Relaxed structures: P41212 Ti5Si4(100) on P-3m1 PtTe2(0001)

1 cell of Ti5Si4(100) on 6 of PtTe2(0001), with [010] along [1-100]; the film is strained by +4.8% and −0.1% in the plane and −1.3% along its normal. The learned potential PET-MAD placed the film on the substrate, for up to three pairs of terminations. DFT then relaxed up to 6 Å on each side of the interface, with the rest of the substrate held and the rest of the film rigid, and the same atoms of each slab alone.

The interface (18 Pt, 32 Si, 36 Te and 40 Ti atoms), relaxed in r2SCAN+rVV10:
126
Lattice="0 7.0017 0 -12.1273 0 0 0 0 40.96" pbc="T T F"
Te -10.11 1.163 6.794
Te -6.068 1.163 6.794
Te -2.026 1.163 6.794
Te -8.089 4.663 6.794
Te -4.047 4.663 6.794
Te -0.004 4.663 6.794
Pt -10.109 3.496 8.176
Pt -6.067 3.496 8.176
Pt -2.025 3.496 8.176
Pt -8.088 6.997 8.176
Pt -4.046 6.997 8.176
Pt -0.003 6.997 8.176
Te -8.089 2.33 9.535
Te -4.047 2.33 9.535
Te -0.004 2.33 9.535
Te -10.111 5.831 9.535
Te -6.068 5.831 9.535
Te -2.026 5.831 9.535
Te -10.106 1.167 12.184
Te -6.064 1.167 12.184
Te -2.021 1.167 12.184
Te -8.085 4.668 12.184
Te -4.042 4.668 12.184
Te 0 4.668 12.184
Pt -8.085 0 13.547
Pt -4.042 0 13.547
Pt 0 0 13.547
Pt -10.106 3.501 13.547
Pt -6.064 3.501 13.547
Pt -2.021 3.501 13.547
Te -8.085 2.334 14.91
Te -4.042 2.334 14.91
Te 0 2.334 14.91
Te -10.106 5.835 14.91
Te -6.064 5.835 14.91
Te -2.021 5.835 14.91
Te -6.137 1.237 17.347
Te -8.086 4.668 17.317
Te -10.074 1.266 17.402
Te -0.125 4.63 17.441
Te -4.005 4.665 17.431
Te -2.069 1.121 17.475
Pt -0.036 0.001 18.726
Pt -8.039 0.084 18.731
Pt -6.076 3.552 18.71
Pt -4.094 6.971 18.723
Pt -10.15 3.548 18.769
Pt -2.082 3.458 18.894
Te -10.059 5.935 19.977
Te -4.163 2.231 20.119
Te -6.032 5.881 20.157
Te -0.017 2.284 20.31
Te -8.07 2.761 20.465
Te -1.886 5.659 20.578
Ti -2.445 3.175 21.948
Ti -8.919 0.681 22.012
Si -11.344 6.625 22.055
Ti -9.922 4.257 22.247
Ti -3.994 6.317 22.25
Si -4.969 3.865 22.41
Si -6.421 0.487 22.983
Ti -11.983 1.881 22.98
Ti -7.306 3.027 23.118
Ti -1.025 5.476 23.301
Si -8.044 5.704 23.328
Si -2.327 1.044 23.403
Si -9.593 2.163 23.994
Si -3.346 4.373 24.044
Ti -10.328 6.575 24.293
Ti -4.715 1.916 24.373
Si -11.352 3.892 24.43
Ti -5.765 5.335 24.382
Si -0.524 0.501 25.037
Ti -8.917 4.314 25.304
Ti -7.757 0.808 25.382
Ti -1.647 2.959 25.382
Ti -2.845 6.459 25.373
Si -6.593 3.276 25.634
Ti -10.766 1.829 26.342
Ti -11.868 5.432 26.328
Si -5.279 6.858 26.291
Ti -4.306 4.172 26.484
Si -3.544 1.554 26.682
Si -9.413 6.334 26.728
Si -8.295 2.866 27.293
Si -2.066 5.074 27.353
Ti -1.289 0.677 27.524
Ti -6.945 5.331 27.624
Ti -5.87 1.931 27.667
Si -0.328 3.347 27.702
Si -11.154 6.805 28.355
Ti -2.738 2.919 28.628
Ti -8.824 0.852 28.673
Ti -9.987 4.316 28.653
Ti -3.938 6.465 28.651
Si -5.076 3.982 28.944
Si -6.385 0.431 29.573
Ti -11.948 1.845 29.618
Ti -7.351 3.104 29.727
Ti -0.897 5.444 29.674
Si -8.12 5.714 29.933
Si -2.255 0.888 30.015
Si -9.607 2.248 30.571
Si -3.377 4.449 30.61
Ti -10.374 6.619 30.791
Ti -4.686 1.956 30.897
Si -11.349 3.948 31.002
Ti -5.801 5.368 30.984
Si -0.519 0.432 31.642
Ti -1.701 2.9 31.836
Ti -7.73 0.808 31.863
Ti -8.933 4.383 31.912
Si -6.579 3.253 32.148
Ti -2.844 6.449 32.07
Ti -10.84 1.897 32.777
Si -5.322 6.896 32.944
Ti -11.796 5.404 32.97
Ti -4.367 4.176 33.116
Si -3.527 1.705 33.343
Si -9.469 6.539 33.282
Si -8.303 2.736 33.781
Ti -7.087 5.167 33.769
Ti -1.237 0.71 34.028
Si -1.974 4.931 33.953
Ti -5.923 2.027 34.183
Si -0.413 3.172 34.18

The strained slab of P41212 Ti5Si4(100) alone (32 Si and 40 Ti atoms), relaxed in r2SCAN+rVV10:
72
Lattice="0 7.0017 0 -12.1273 0 0 0 0 25.6" pbc="T T F"
Si -11.248 6.515 6.531
Ti -9.046 0.737 6.896
Ti -2.371 3.224 7.017
Si -4.828 3.865 7.17
Ti -10.041 4.322 7.186
Ti -3.888 6.305 7.34
Si -6.45 0.524 7.711
Ti -11.898 1.728 7.755
Ti -7.298 3.042 7.926
Ti -0.969 5.548 8.112
Si -8.069 5.701 8.068
Si -2.271 1.052 8.217
Si -9.589 2.207 8.813
Si -3.329 4.384 8.952
Ti -10.371 6.59 9.048
Ti -4.699 1.94 9.141
Ti -5.76 5.34 9.133
Si -11.42 3.841 9.261
Si -0.501 0.512 9.885
Ti -7.755 0.835 10.149
Ti -8.93 4.337 10.101
Ti -1.663 2.937 10.21
Ti -2.851 6.493 10.204
Si -6.598 3.296 10.438
Ti -11.873 5.43 11.15
Si -5.296 6.851 11.093
Ti -10.758 1.837 11.191
Ti -4.327 4.184 11.321
Si -3.572 1.569 11.494
Si -9.428 6.363 11.511
Si -8.311 2.872 12.107
Si -2.082 5.081 12.167
Ti -1.305 0.683 12.337
Ti -6.961 5.338 12.438
Ti -5.886 1.938 12.481
Si -0.344 3.354 12.516
Si -11.17 6.811 13.169
Ti -2.754 2.926 13.442
Ti -8.84 0.858 13.486
Ti -10.002 4.323 13.467
Ti -3.953 6.472 13.465
Si -5.092 3.988 13.757
Si -6.401 0.438 14.386
Ti -11.963 1.852 14.431
Ti -7.367 3.111 14.541
Ti -0.913 5.45 14.488
Si -8.136 5.72 14.747
Si -2.271 0.894 14.829
Si -9.623 2.255 15.385
Si -3.393 4.455 15.423
Ti -10.39 6.625 15.605
Ti -4.702 1.963 15.71
Si -11.365 3.954 15.816
Ti -5.817 5.374 15.798
Si -0.535 0.438 16.455
Ti -1.717 2.907 16.65
Ti -7.746 0.814 16.677
Ti -8.948 4.389 16.725
Ti -2.86 6.456 16.884
Si -6.595 3.259 16.962
Ti -10.856 1.903 17.591
Ti -11.811 5.411 17.783
Si -5.338 6.903 17.757
Ti -4.383 4.182 17.93
Si -9.485 6.545 18.096
Si -3.543 1.711 18.157
Si -8.319 2.742 18.595
Ti -7.103 5.174 18.583
Ti -1.253 0.716 18.842
Si -1.99 4.937 18.766
Ti -5.939 2.033 18.997
Si -0.429 3.178 18.994

The interface (18 Pt, 32 Si, 36 Te and 40 Ti atoms), relaxed in r2SCAN+rVV10:
126
Lattice="0 7.0017 0 -12.1273 0 0 0 0 40.96" pbc="T T F"
Te -10.11 1.163 6.656
Te -6.068 1.163 6.656
Te -2.026 1.163 6.656
Te -8.089 4.663 6.656
Te -4.047 4.663 6.656
Te -0.004 4.663 6.656
Pt -10.109 3.496 8.038
Pt -6.067 3.496 8.038
Pt -2.025 3.496 8.038
Pt -8.088 6.997 8.038
Pt -4.046 6.997 8.038
Pt -0.003 6.997 8.038
Te -8.089 2.33 9.397
Te -4.047 2.33 9.397
Te -0.004 2.33 9.397
Te -10.111 5.831 9.397
Te -6.068 5.831 9.397
Te -2.026 5.831 9.397
Te -10.106 1.167 12.046
Te -6.064 1.167 12.046
Te -2.021 1.167 12.046
Te -8.085 4.668 12.046
Te -4.042 4.668 12.046
Te 0 4.668 12.046
Pt -8.085 0 13.409
Pt -4.042 0 13.409
Pt 0 0 13.409
Pt -10.106 3.501 13.409
Pt -6.064 3.501 13.409
Pt -2.021 3.501 13.409
Te -8.085 2.334 14.772
Te -4.042 2.334 14.772
Te 0 2.334 14.772
Te -10.106 5.835 14.772
Te -6.064 5.835 14.772
Te -2.021 5.835 14.772
Te -10.226 1.178 17.21
Te -0.089 4.686 17.199
Te -1.941 1.219 17.337
Te -8.017 4.706 17.297
Te -4.099 4.673 17.346
Te -6.083 1.021 17.371
Pt -10.136 3.536 18.467
Pt -6.057 3.47 18.633
Pt -8.165 6.971 18.647
Pt -4.009 6.995 18.649
Pt -2.011 3.524 18.693
Pt -0.009 6.986 18.7
Te -8.111 2.331 19.863
Te -4.027 2.269 20.033
Te -10.1 5.777 19.997
Te -2.065 5.85 20.093
Te -11.94 2.598 20.303
Te -5.775 5.651 20.753
Ti -0.562 0.41 21.749
Ti -8.131 6.306 21.907
Ti -1.716 3.754 22.041
Si -7.077 1.803 22.207
Si -8.798 3.563 22.247
Si -2.954 1.221 22.329
Si -3.991 4.996 22.813
Si -10.36 0.188 22.866
Ti -11.112 2.703 22.966
Ti -6.453 4.085 23.134
Si -12.1 5.433 23.222
Ti -5.392 0.343 23.278
Si -1.209 1.79 23.861
Ti -9.668 5.024 24.126
Ti -3.53 2.9 24.205
Ti -8.519 1.463 24.298
Ti -2.371 6.361 24.283
Si -7.331 6.025 24.453
Si -6.005 2.483 25.053
Ti -0.471 3.892 25.112
Ti -11.492 0.46 25.243
Ti -5.028 5.163 25.266
Si -4.272 0.808 25.533
Si -10.171 2.998 25.514
Si -9.026 6.451 26.122
Si -2.781 4.278 26.163
Ti -2.006 1.652 26.332
Ti -7.664 4.004 26.396
Ti -6.601 0.409 26.466
Si -1.037 5.943 26.558
Si -11.875 2.532 27.161
Ti -3.459 6.417 27.433
Ti -9.545 1.483 27.478
Ti -4.658 2.871 27.457
Ti -10.707 5.02 27.458
Si -5.797 5.355 27.749
Ti -0.526 0.478 28.437
Si -7.126 1.893 28.402
Ti -1.62 3.891 28.484
Ti -8.078 6.231 28.578
Si -2.961 1.425 28.814
Si -8.837 3.62 28.759
Si -10.339 0.117 29.415
Si -4.064 4.907 29.39
Ti -11.103 2.721 29.586
Ti -5.413 0.383 29.709
Ti -6.512 3.982 29.76
Si -12.058 5.386 29.807
Si -1.237 1.846 30.482
Ti -8.447 1.495 30.681
Ti -9.63 5.03 30.71
Ti -3.566 2.901 30.808
Ti -2.382 6.371 30.777
Si -7.283 6.056 31.023
Si -6.049 2.401 31.636
Ti -11.492 0.467 31.751
Ti -0.411 3.895 31.757
Ti -5.013 5.153 31.842
Si -10.105 2.921 31.963
Si -4.24 0.749 32.081
Si -9.036 6.587 32.69
Ti -7.735 4.075 32.76
Si -2.711 4.264 32.821
Ti -1.962 1.6 32.969
Ti -6.553 0.306 33.129
Si -1.1 6.078 33.22
Ti -10.636 4.819 33.582
Si -11.627 2.39 33.721
Ti -4.676 2.885 33.704
Ti -9.165 1.757 33.91
Ti -3.68 6.333 34.014
Si -5.89 5.095 34.31

The strained slab of P41212 Ti5Si4(100) alone (32 Si and 40 Ti atoms), relaxed in r2SCAN+rVV10:
72
Lattice="0 7.0017 0 -12.1273 0 0 0 0 25.6" pbc="T T F"
Ti -0.594 0.543 6.579
Si -7.198 1.73 6.64
Si -8.743 3.484 6.786
Ti -8.073 6.25 6.759
Si -2.96 1.286 6.981
Ti -1.76 3.745 7.017
Si -10.341 0.184 7.433
Si -4.106 5.085 7.486
Ti -11.122 2.683 7.654
Ti -6.432 3.972 7.79
Si -12.109 5.443 7.84
Ti -5.498 0.421 7.99
Si -1.23 1.79 8.62
Ti -9.625 4.967 8.717
Ti -3.568 2.91 8.871
Ti -2.389 6.375 8.931
Ti -8.506 1.425 8.957
Si -7.316 5.971 9.142
Si -6.025 2.479 9.764
Ti -0.467 3.898 9.787
Ti -11.488 0.449 9.865
Ti -5.024 5.168 9.983
Si -4.275 0.799 10.222
Si -10.168 2.98 10.178
Si -9.042 6.424 10.781
Si -2.781 4.261 10.858
Ti -2.019 1.635 11.048
Ti -7.679 3.986 11.091
Ti -6.614 0.381 11.152
Si -1.035 5.948 11.223
Si -11.883 2.513 11.847
Ti -4.666 2.853 12.143
Ti -10.715 5.002 12.144
Ti -3.467 6.399 12.119
Ti -9.553 1.464 12.164
Si -5.805 5.336 12.435
Ti -0.534 0.459 13.123
Si -7.134 1.875 13.088
Ti -1.627 3.873 13.169
Ti -8.086 6.213 13.264
Si -8.844 3.602 13.445
Si -2.969 1.406 13.5
Si -10.346 0.098 14.101
Si -4.071 4.889 14.075
Ti -11.111 2.702 14.272
Ti -5.42 0.365 14.394
Ti -6.52 3.963 14.446
Si -12.066 5.367 14.493
Si -1.245 1.827 15.168
Ti -8.454 1.476 15.367
Ti -9.638 5.012 15.396
Ti -3.573 2.882 15.493
Ti -2.39 6.352 15.463
Si -7.291 6.038 15.709
Si -6.056 2.382 16.322
Ti -11.5 0.449 16.437
Ti -0.419 3.876 16.442
Ti -5.02 5.135 16.527
Si -10.113 2.903 16.648
Si -4.248 0.731 16.766
Ti -7.743 4.056 17.446
Si -9.044 6.569 17.376
Si -2.718 4.245 17.507
Ti -1.97 1.581 17.655
Ti -6.561 0.287 17.814
Si -1.107 6.059 17.906
Ti -10.644 4.801 18.268
Si -11.635 2.371 18.407
Ti -4.683 2.866 18.39
Ti -9.172 1.738 18.595
Ti -3.687 6.314 18.7
Si -5.898 5.076 18.996

The interface (18 Pt, 32 Si, 36 Te and 40 Ti atoms), relaxed in r2SCAN+rVV10:
126
Lattice="0 7.0017 0 -12.1273 0 0 0 0 43.2" pbc="T T F"
Te -10.11 1.163 7.366
Te -6.068 1.163 7.366
Te -2.026 1.163 7.366
Te -8.089 4.663 7.366
Te -4.047 4.663 7.366
Te -0.004 4.663 7.366
Pt -10.109 3.496 8.748
Pt -6.067 3.496 8.748
Pt -2.025 3.496 8.748
Pt -8.088 6.997 8.748
Pt -4.046 6.997 8.748
Pt -0.003 6.997 8.748
Te -8.089 2.33 10.106
Te -4.047 2.33 10.106
Te -0.004 2.33 10.106
Te -10.111 5.831 10.106
Te -6.068 5.831 10.106
Te -2.026 5.831 10.106
Te -10.106 1.167 12.756
Te -6.064 1.167 12.756
Te -2.021 1.167 12.756
Te -8.085 4.668 12.756
Te -4.042 4.668 12.756
Te 0 4.668 12.756
Pt -8.085 0 14.119
Pt -4.042 0 14.119
Pt 0 0 14.119
Pt -10.106 3.501 14.119
Pt -6.064 3.501 14.119
Pt -2.021 3.501 14.119
Te -8.085 2.334 15.482
Te -4.042 2.334 15.482
Te 0 2.334 15.482
Te -10.106 5.835 15.482
Te -6.064 5.835 15.482
Te -2.021 5.835 15.482
Te -4.052 4.634 17.941
Te -0.024 4.789 17.949
Te -6.138 1.097 18.006
Te -1.998 1.117 17.951
Te -10.169 1.262 18.044
Te -8.134 4.681 18.042
Pt -1.987 3.492 19.219
Pt -6.093 3.431 19.326
Pt -4.066 6.95 19.346
Pt -0.004 0.051 19.397
Pt -10.185 3.573 19.368
Pt -8.171 6.996 19.386
Te -3.942 2.372 20.617
Te -8.136 2.325 20.824
Te -0.05 2.391 20.8
Te -1.99 5.684 20.818
Te -10.148 5.875 20.828
Te -6.062 5.703 20.856
Ti -3.969 0.113 22.376
Si -6.177 1.425 22.387
Ti -4.973 3.74 22.739
Si -1.494 0.445 23.423
Ti -6.942 6.216 23.407
Ti -2.298 4.943 23.477
Si -3.033 2.241 23.736
Ti -8.096 2.438 23.711
Si -9.342 6.981 23.827
Si -10.47 3.8 24.357
Si -4.577 5.804 24.432
Ti -0.654 2.682 24.574
Ti -5.338 1.412 24.699
Si -6.41 4.155 24.845
Ti -11.892 6.153 24.832
Si -7.649 0.51 25.487
Ti -9.977 1.614 25.717
Ti -3.931 3.662 25.7
Ti -2.774 0.175 25.783
Ti -8.802 5.089 25.785
Si -1.589 4.68 25.968
Si -0.294 1.199 26.61
Ti -6.859 2.585 26.724
Ti -11.437 3.857 26.846
Ti -5.75 6.184 26.769
Si -4.404 1.677 27.126
Si -10.69 6.507 27.087
Si -9.194 2.967 27.72
Si -3.305 5.14 27.664
Ti -8.427 0.349 27.919
Ti -1.944 2.691 27.977
Ti -0.887 6.087 28.017
Si -7.455 4.671 28.078
Si -6.153 1.214 28.732
Ti -3.823 0.165 29.049
Ti -11.064 1.553 29.028
Ti -4.986 3.702 29.029
Ti -9.865 5.099 29.004
Si -0.076 4.036 29.32
Si -1.405 0.575 29.973
Ti -6.932 6.162 30.008
Ti -8.025 2.573 30.055
Ti -2.356 4.913 30.149
Si -3.126 2.307 30.327
Si -9.359 0.119 30.384
Si -10.478 3.581 30.951
Si -4.608 5.766 30.967
Ti -5.376 1.391 31.185
Ti -0.798 2.663 31.335
Ti -11.823 6.063 31.257
Si -6.341 4.062 31.391
Si -7.638 0.569 32.06
Ti -2.74 0.195 32.265
Ti -3.926 3.626 32.341
Ti -8.828 5.092 32.297
Ti -9.98 1.587 32.388
Si -1.576 4.752 32.569
Si -0.36 1.097 33.248
Ti -5.831 6.084 33.188
Ti -6.749 2.624 33.362
Ti -11.416 3.837 33.401
Si -10.682 6.435 33.616
Si -4.468 1.464 33.685
Si -3.268 5.287 34.179
Ti -1.956 2.879 34.32
Si -9.061 2.978 34.403
Ti -8.42 0.324 34.502
Si -7.577 4.862 34.709
Ti -0.839 5.929 34.695
Ti -10.997 1.578 35.248
Ti -10.08 5.08 35.559
Si -0.112 3.761 35.88

The strained slab of P41212 Ti5Si4(100) alone (32 Si and 40 Ti atoms), relaxed in r2SCAN+rVV10:
72
Lattice="0 7.0017 0 -12.1273 0 0 0 0 26.88" pbc="T T F"
Si -6.196 1.491 6.511
Ti -4.037 0.18 6.908
Ti -4.943 3.651 7.198
Ti -6.9 6.333 7.73
Si -1.536 0.359 7.793
Ti -2.362 4.903 7.933
Si -3.017 2.239 8.08
Ti -8.044 2.32 8.125
Si -9.322 6.944 8.261
Si -10.54 3.779 8.763
Si -4.61 5.777 8.833
Ti -5.368 1.391 9.049
Ti -0.685 2.627 9.061
Si -6.447 4.128 9.199
Ti -11.91 6.139 9.258
Si -7.647 0.457 9.896
Ti -9.976 1.589 10.129
Ti -3.944 3.641 10.091
Ti -2.786 0.143 10.182
Ti -8.813 5.043 10.19
Si -1.607 4.657 10.393
Si -0.299 1.162 11.052
Ti -6.875 2.558 11.124
Ti -5.766 6.165 11.197
Ti -11.455 3.83 11.274
Si -4.432 1.639 11.506
Si -10.693 6.474 11.502
Si -9.201 2.94 12.131
Si -3.319 5.108 12.083
Ti -8.432 0.316 12.332
Ti -1.958 2.67 12.394
Ti -0.902 6.059 12.434
Si -7.466 4.645 12.492
Si -6.165 1.188 13.145
Ti -11.075 1.527 13.441
Ti -4.997 3.676 13.442
Ti -9.876 5.073 13.417
Ti -3.835 0.139 13.462
Si -0.087 4.011 13.733
Si -1.416 0.549 14.386
Ti -6.943 6.136 14.421
Ti -8.037 2.547 14.468
Ti -2.368 4.887 14.562
Si -3.137 2.281 14.74
Si -9.37 0.093 14.797
Si -10.489 3.555 15.364
Si -4.619 5.74 15.38
Ti -5.387 1.366 15.598
Ti -0.809 2.637 15.748
Ti -11.834 6.037 15.67
Si -6.352 4.036 15.804
Si -7.65 0.543 16.473
Ti -2.751 0.169 16.678
Ti -8.839 5.066 16.71
Ti -9.991 1.562 16.801
Ti -3.937 3.6 16.754
Si -1.587 4.726 16.982
Ti -5.842 6.058 17.601
Si -0.371 1.071 17.661
Ti -6.761 2.599 17.775
Ti -11.427 3.811 17.814
Si -10.693 6.409 18.029
Si -4.479 1.438 18.098
Si -3.279 5.261 18.593
Ti -1.968 2.853 18.733
Si -9.072 2.952 18.816
Ti -8.431 0.299 18.915
Si -7.588 4.837 19.122
Ti -0.85 5.904 19.108
Ti -11.008 1.552 19.662
Ti -10.091 5.054 19.972
Si -0.123 3.736 20.293
